Relaxed structures: Ag3Sb with Ni on 4 of 18 Ag sites

The cell and atoms relaxed within their starting symmetry. The learned potential PET-MAD chose the sites of any additives.

The crystal (Ag14Ni4Sb6), relaxed in r2SCAN:
24
Lattice="7.0285 0.0364 -0.0246 3.2782 6.9182 0.1572 0.5166 1.7272 8.922" pbc="T T T"
Ag 2.34 3.28 0.444
Ag 4.507 5.152 0.363
Sb 6.563 3.137 0.691
Ag 4.106 1.137 1.276
Ag 1.233 0.748 1.755
Sb 9.215 5.808 2.112
Ag 6.35 5.494 2.582
Ag 4.179 3.591 2.773
Ag 8.367 3.208 3.237
Ag 6.132 1.384 3.609
Sb 3.374 1.049 4.14
Ag 4.193 6.124 4.446
Ni 8.291 5.699 4.658
Sb 6.267 3.974 5.153
Ag 3.042 3.766 5.483
Ag 0.936 1.66 5.835
Ni 4.994 1.823 6.208
Ag 6.354 6.569 6.729
Sb 9.368 6.463 6.859
Ni 7.912 4.328 7.154
Ag 4.998 4.31 7.674
Sb 2.956 2.275 7.912
Ag 6.754 2.116 8.331
Ni 7.924 7.287 8.893
